Relaxed structures: I4/mmm ZrAl3(001) on P-4m2 HgCdTe2(001) [zincblende (100)]

5 cells of ZrAl3(001) on 4 of HgCdTe2(001), with [120] along [010]; the film is strained by +3.2% and +3.2% in the plane and −1.8% along its normal. The learned potential PET-MAD placed the film on the substrate, for up to three pairs of terminations. DFT then relaxed up to 6 Å on each side of the interface, with the rest of the substrate held and the rest of the film rigid, and the same atoms of each slab alone.

The interface (60 Al, 16 Cd, 16 Hg, 32 Te and 20 Zr atoms), relaxed in r2SCAN+rVV10:
144
Lattice="0 9.2178 0 -9.2178 0 0 0 0 53.76" pbc="T T F"
Hg 0.001 0.001 6.817
Hg -4.608 4.61 6.817
Te -4.607 1.976 6.924
Te -0.002 2.632 6.935
Te -9.216 6.585 6.924
Te -4.611 7.241 6.935
Cd -6.909 2.296 8.625
Cd -2.306 2.296 8.628
Cd -6.915 6.905 8.628
Cd -2.3 6.905 8.625
Te -6.902 4.601 10.26
Te -2.317 4.601 10.259
Te -6.925 9.21 10.259
Te -2.294 9.21 10.26
Hg -4.609 0 11.907
Hg 0 0 11.907
Hg -4.609 4.609 11.907
Hg 0 4.609 11.907
Te -4.609 2.304 13.553
Te 0 2.304 13.553
Te -4.609 6.913 13.553
Te 0 6.913 13.553
Cd -6.913 2.304 15.184
Cd -2.304 2.304 15.184
Cd -6.913 6.913 15.184
Cd -2.304 6.913 15.184
Te -6.913 0 16.816
Te -2.304 0 16.816
Te -6.913 4.609 16.816
Te -2.304 4.609 16.816
Hg -4.609 0 18.462
Hg 0 0 18.462
Hg -4.609 4.609 18.462
Hg 0 4.609 18.462
Te -4.609 2.304 20.108
Te 0 2.304 20.108
Te -4.609 6.913 20.108
Te 0 6.913 20.108
Cd -6.913 2.304 21.74
Cd -2.304 2.304 21.74
Cd -6.913 6.913 21.74
Cd -2.304 6.913 21.74
Te -6.913 0 23.372
Te -2.304 0 23.372
Te -6.913 4.609 23.372
Te -2.304 4.609 23.372
Hg -4.609 0 25.017
Hg 0 0 25.017
Hg -4.609 4.609 25.017
Hg 0 4.609 25.017
Te -0.066 2.291 26.609
Te -9.163 6.949 26.625
Te -4.569 2.261 26.672
Te -4.809 6.913 26.782
Cd -6.999 2.637 28.13
Cd -2.326 6.794 28.137
Cd -2.317 1.834 28.356
Cd -7.232 7.12 28.765
Te -2.003 4.346 29.567
Te -1.531 8.921 30.091
Te -6.792 0.625 30.156
Te -5.546 4.04 30.228
Hg -4.69 7.176 30.18
Hg -8.681 5.301 30.298
Zr -8.716 0.358 32.369
Al -2.26 1.365 32.429
Zr -5.047 2.162 32.38
Al -7.829 3.122 32.392
Zr -1.314 4.077 32.434
Zr -6.788 5.867 32.362
Al -4 4.993 32.492
Al -0.378 6.8 32.531
Zr -3.111 7.787 32.493
Al -5.888 8.62 32.559
Al -4.056 0.381 34.446
Al -6.859 1.294 34.42
Al -0.386 2.21 34.432
Al -3.155 3.138 34.433
Al -5.924 4.039 34.405
Al -8.661 4.966 34.441
Al -4.975 6.792 34.45
Al -7.767 7.732 34.423
Al -2.2 5.906 34.466
Al -1.296 8.692 34.457
Zr -8.677 0.371 36.421
Zr -4.992 2.209 36.412
Zr -1.302 4.055 36.439
Zr -6.825 5.896 36.417
Zr -3.143 7.744 36.433
Al -2.224 1.296 36.58
Al -7.76 3.132 36.577
Al -4.061 4.971 36.577
Al -0.374 6.817 36.58
Al -5.914 8.666 36.56
Al -4.064 0.372 38.667
Al -6.83 1.289 38.664
Al -0.377 2.215 38.667
Al -3.143 3.132 38.664
Al -5.908 4.059 38.667
Al -8.674 4.976 38.664
Al -2.221 5.902 38.667
Al -4.987 6.819 38.664
Al -7.752 7.746 38.667
Al -1.3 8.663 38.664
Al -8.674 0.37 40.75
Al -4.987 2.214 40.75
Al -1.3 4.057 40.75
Al -6.831 5.901 40.75
Al -3.144 7.744 40.75
Zr -2.222 1.292 40.895
Zr -7.752 3.136 40.895
Zr -4.065 4.979 40.895
Zr -0.378 6.823 40.895
Zr -5.909 8.666 40.895
Al -4.069 0.372 42.87
Al -6.836 1.292 42.87
Al -0.381 2.216 42.87
Al -3.149 3.135 42.87
Al -5.912 4.059 42.87
Al -8.68 4.979 42.87
Al -2.225 5.903 42.87
Al -4.993 6.822 42.87
Al -7.756 7.746 42.87
Al -1.306 8.666 42.87
Zr -2.224 1.294 44.869
Zr -7.755 3.138 44.869
Zr -4.068 4.981 44.869
Zr -0.381 6.825 44.869
Zr -5.911 8.668 44.869
Al -8.68 0.372 44.972
Al -4.993 2.216 44.972
Al -1.306 4.059 44.972
Al -6.836 5.903 44.972
Al -3.149 7.746 44.972
Al -4.068 0.372 47.001
Al -6.833 1.297 47.001
Al -0.381 2.216 47.001
Al -3.146 3.14 47.001
Al -5.912 4.059 47.001
Al -8.677 4.984 47.001
Al -2.224 5.903 47.001
Al -4.989 6.827 47.001
Al -7.755 7.746 47.001
Al -1.302 8.671 47.001

The strained slab of I4/mmm ZrAl3(001) alone (60 Al and 20 Zr atoms), relaxed in r2SCAN+rVV10:
80
Lattice="0 9.2178 0 -9.2178 0 0 0 0 28" pbc="T T F"
Al -2.216 1.282 6.645
Al -7.747 3.125 6.645
Al -4.059 4.968 6.645
Al -0.373 6.812 6.644
Al -5.903 8.656 6.646
Zr -8.668 0.359 6.832
Zr -4.981 2.203 6.832
Zr -1.294 4.047 6.832
Zr -6.825 5.89 6.833
Zr -3.138 7.734 6.832
Al -4.06 0.359 8.749
Al -6.825 1.281 8.749
Al -0.373 2.202 8.749
Al -3.138 3.124 8.749
Al -5.904 4.046 8.749
Al -8.668 4.968 8.75
Al -2.216 5.889 8.749
Al -4.981 6.811 8.749
Al -7.747 7.733 8.75
Al -1.294 8.655 8.749
Zr -8.669 0.359 10.746
Zr -4.981 2.202 10.746
Zr -1.294 4.046 10.746
Zr -6.825 5.889 10.746
Zr -3.138 7.733 10.746
Al -2.216 1.28 10.898
Al -7.746 3.123 10.898
Al -4.059 4.967 10.898
Al -0.372 6.811 10.898
Al -5.903 8.654 10.898
Al -4.059 0.359 12.993
Al -6.825 1.276 12.991
Al -0.372 2.203 12.993
Al -3.138 3.12 12.991
Al -5.902 4.047 12.993
Al -8.668 4.963 12.991
Al -2.215 5.89 12.993
Al -4.981 6.807 12.991
Al -7.746 7.734 12.993
Al -1.294 8.65 12.991
Al -8.669 0.358 15.077
Al -4.982 2.201 15.077
Al -1.295 4.045 15.077
Al -6.825 5.888 15.077
Al -3.138 7.732 15.077
Zr -2.216 1.28 15.222
Zr -7.747 3.123 15.222
Zr -4.06 4.967 15.222
Zr -0.373 6.81 15.222
Zr -5.904 8.654 15.222
Al -4.063 0.36 17.197
Al -6.831 1.279 17.196
Al -0.376 2.203 17.197
Al -3.144 3.123 17.196
Al -5.907 4.047 17.197
Al -8.675 4.966 17.196
Al -2.219 5.89 17.197
Al -4.987 6.81 17.196
Al -7.75 7.734 17.197
Al -1.3 8.654 17.196
Zr -2.219 1.282 19.196
Zr -7.749 3.125 19.196
Zr -4.062 4.969 19.196
Zr -0.375 6.812 19.196
Zr -5.906 8.656 19.196
Al -8.674 0.36 19.299
Al -4.987 2.203 19.299
Al -1.3 4.047 19.299
Al -6.831 5.89 19.299
Al -3.143 7.734 19.299
Al -4.062 0.36 21.328
Al -6.828 1.284 21.327
Al -0.375 2.203 21.328
Al -3.14 3.128 21.327
Al -5.906 4.047 21.328
Al -8.671 4.971 21.327
Al -2.219 5.89 21.328
Al -4.984 6.815 21.327
Al -7.75 7.734 21.328
Al -1.297 8.659 21.327

The interface (60 Al, 16 Cd, 16 Hg, 32 Te and 20 Zr atoms), relaxed in r2SCAN+rVV10:
144
Lattice="0 9.2178 0 -9.2178 0 0 0 0 53.76" pbc="T T F"
Hg 0.001 0.001 6.786
Hg -4.608 4.61 6.786
Te -4.607 1.976 6.893
Te -0.002 2.632 6.904
Te -9.216 6.585 6.893
Te -4.611 7.241 6.904
Cd -6.909 2.296 8.595
Cd -2.306 2.296 8.597
Cd -6.915 6.905 8.597
Cd -2.3 6.905 8.595
Te -6.902 4.601 10.23
Te -2.317 4.601 10.229
Te -6.925 9.21 10.229
Te -2.294 9.21 10.23
Hg -4.609 0 11.876
Hg 0 0 11.876
Hg -4.609 4.609 11.876
Hg 0 4.609 11.876
Te -4.609 2.304 13.522
Te 0 2.304 13.522
Te -4.609 6.913 13.522
Te 0 6.913 13.522
Cd -6.913 2.304 15.154
Cd -2.304 2.304 15.154
Cd -6.913 6.913 15.154
Cd -2.304 6.913 15.154
Te -6.913 0 16.786
Te -2.304 0 16.786
Te -6.913 4.609 16.786
Te -2.304 4.609 16.786
Hg -4.609 0 18.432
Hg 0 0 18.432
Hg -4.609 4.609 18.432
Hg 0 4.609 18.432
Te -4.609 2.304 20.077
Te 0 2.304 20.077
Te -4.609 6.913 20.077
Te 0 6.913 20.077
Cd -6.913 2.304 21.709
Cd -2.304 2.304 21.709
Cd -6.913 6.913 21.709
Cd -2.304 6.913 21.709
Te -6.913 0 23.341
Te -2.304 0 23.341
Te -6.913 4.609 23.341
Te -2.304 4.609 23.341
Hg -4.609 0 24.987
Hg 0 0 24.987
Hg -4.609 4.609 24.987
Hg 0 4.609 24.987
Te -9.015 2.249 26.62
Te -4.838 2.347 26.594
Te -4.656 6.891 26.605
Te -9.141 6.903 26.713
Cd -2.352 2.414 27.74
Cd -2.326 7.203 28.155
Cd -6.824 7.61 28.364
Cd -6.92 1.445 28.513
Te -3.061 0.3 29.633
Hg -1.278 3.22 30.088
Hg -5.813 9.052 30.507
Te -7.296 3.821 30.557
Te -3.633 5.481 30.566
Te -9.193 7.391 30.653
Al -3.539 0.855 32.342
Al -6.348 1.75 32.41
Al -4.631 7.353 32.432
Al -0.846 0.015 32.508
Al -9.181 2.688 32.48
Al -2.622 3.601 32.495
Al -5.449 4.564 32.524
Al -1.796 6.403 32.53
Al -8.24 5.52 32.551
Al -7.311 8.233 32.557
Zr -8.213 0.891 34.53
Zr -4.506 2.699 34.468
Al -7.288 3.625 34.527
Zr -0.834 4.557 34.538
Al -3.606 5.485 34.539
Zr -6.381 6.394 34.546
Zr -2.711 8.272 34.486
Al -1.756 1.806 34.602
Al -9.152 7.352 34.563
Al -5.459 9.176 34.563
Al -3.609 0.88 36.569
Al -6.365 1.802 36.565
Al -9.137 2.721 36.586
Al -2.691 3.645 36.573
Al -5.438 4.554 36.563
Al -8.218 5.486 36.576
Al -1.773 6.419 36.567
Al -4.525 7.329 36.569
Al -7.299 8.257 36.578
Al -0.845 9.174 36.578
Zr -8.216 0.881 38.553
Zr -4.529 2.725 38.553
Zr -0.842 4.569 38.553
Zr -6.372 6.412 38.553
Zr -2.685 8.256 38.553
Al -1.763 1.803 38.692
Al -7.294 3.646 38.692
Al -3.607 5.49 38.692
Al -9.138 7.333 38.692
Al -5.45 9.177 38.692
Al -3.606 0.885 40.783
Al -6.372 1.802 40.781
Al -9.136 2.729 40.783
Al -2.684 3.645 40.781
Al -5.449 4.572 40.783
Al -8.215 5.489 40.781
Al -1.762 6.416 40.783
Al -4.528 7.332 40.781
Al -7.293 8.259 40.783
Al -0.841 9.176 40.781
Al -8.214 0.883 42.818
Al -4.527 2.727 42.818
Al -0.84 4.571 42.818
Al -6.37 6.414 42.818
Al -2.683 8.258 42.818
Zr -1.76 1.805 43.005
Zr -7.291 3.648 43.005
Zr -3.604 5.492 43.005
Zr -9.135 7.335 43.005
Zr -5.447 9.179 43.005
Al -3.607 0.888 44.992
Al -6.372 1.809 44.991
Al -9.138 2.731 44.992
Al -2.685 3.653 44.991
Al -5.451 4.575 44.992
Al -8.216 5.496 44.991
Al -1.764 6.418 44.992
Al -4.529 7.34 44.991
Al -7.295 8.262 44.992
Al -0.842 9.183 44.991
Zr -1.766 1.806 46.914
Zr -7.296 3.65 46.914
Zr -3.609 5.494 46.914
Zr -9.14 7.337 46.914
Zr -5.453 9.181 46.914
Al -8.219 0.889 47.1
Al -4.532 2.733 47.1
Al -0.845 4.576 47.1
Al -6.375 6.42 47.1
Al -2.688 8.264 47.1

The strained slab of I4/mmm ZrAl3(001) alone (60 Al and 20 Zr atoms), relaxed in r2SCAN+rVV10:
80
Lattice="0 9.2178 0 -9.2178 0 0 0 0 28" pbc="T T F"
Al -3.569 0.793 6.653
Al -6.334 1.715 6.653
Al -9.1 2.637 6.653
Al -2.647 3.559 6.653
Al -5.412 4.481 6.653
Al -8.177 5.402 6.653
Al -1.725 6.324 6.653
Al -4.49 7.246 6.654
Al -7.256 8.168 6.653
Al -0.803 9.09 6.653
Al -1.724 1.715 8.717
Al -7.255 3.559 8.717
Al -3.568 5.402 8.718
Al -9.099 7.246 8.717
Al -5.412 9.09 8.718
Zr -8.177 0.793 8.778
Zr -4.49 2.637 8.779
Zr -0.802 4.481 8.778
Zr -6.333 6.324 8.779
Zr -2.646 8.168 8.779
Al -3.567 0.793 10.801
Al -6.332 1.715 10.801
Al -9.098 2.637 10.8
Al -2.645 3.559 10.8
Al -5.411 4.481 10.801
Al -8.176 5.402 10.8
Al -1.724 6.324 10.801
Al -4.489 7.246 10.801
Al -7.254 8.168 10.801
Al -0.802 9.089 10.8
Zr -8.175 0.793 12.781
Zr -4.488 2.637 12.781
Zr -0.801 4.48 12.781
Zr -6.332 6.324 12.781
Zr -2.644 8.168 12.781
Al -1.722 1.714 12.92
Al -7.253 3.558 12.92
Al -3.566 5.402 12.92
Al -9.097 7.245 12.92
Al -5.41 9.089 12.92
Al -3.565 0.797 15.011
Al -6.331 1.714 15.009
Al -9.095 2.641 15.011
Al -2.643 3.557 15.009
Al -5.408 4.484 15.011
Al -8.174 5.401 15.009
Al -1.721 6.328 15.011
Al -4.487 7.244 15.009
Al -7.252 8.171 15.011
Al -0.8 9.088 15.009
Al -8.173 0.795 17.046
Al -4.486 2.639 17.046
Al -0.799 4.482 17.046
Al -6.329 6.326 17.046
Al -2.642 8.169 17.046
Zr -1.719 1.717 17.233
Zr -7.25 3.56 17.233
Zr -3.563 5.404 17.233
Zr -9.094 7.247 17.233
Zr -5.407 9.091 17.233
Al -3.567 0.8 19.22
Al -6.331 1.721 19.219
Al -9.097 2.643 19.22
Al -2.644 3.564 19.219
Al -5.41 4.487 19.22
Al -8.175 5.408 19.219
Al -1.723 6.33 19.22
Al -4.488 7.252 19.219
Al -7.254 8.174 19.22
Al -0.8 9.095 19.219
Zr -1.725 1.718 21.142
Zr -7.255 3.562 21.142
Zr -3.568 5.405 21.142
Zr -9.099 7.249 21.142
Zr -5.412 9.093 21.142
Al -8.178 0.801 21.328
Al -4.491 2.645 21.328
Al -0.804 4.488 21.328
Al -6.334 6.332 21.328
Al -2.647 8.175 21.328
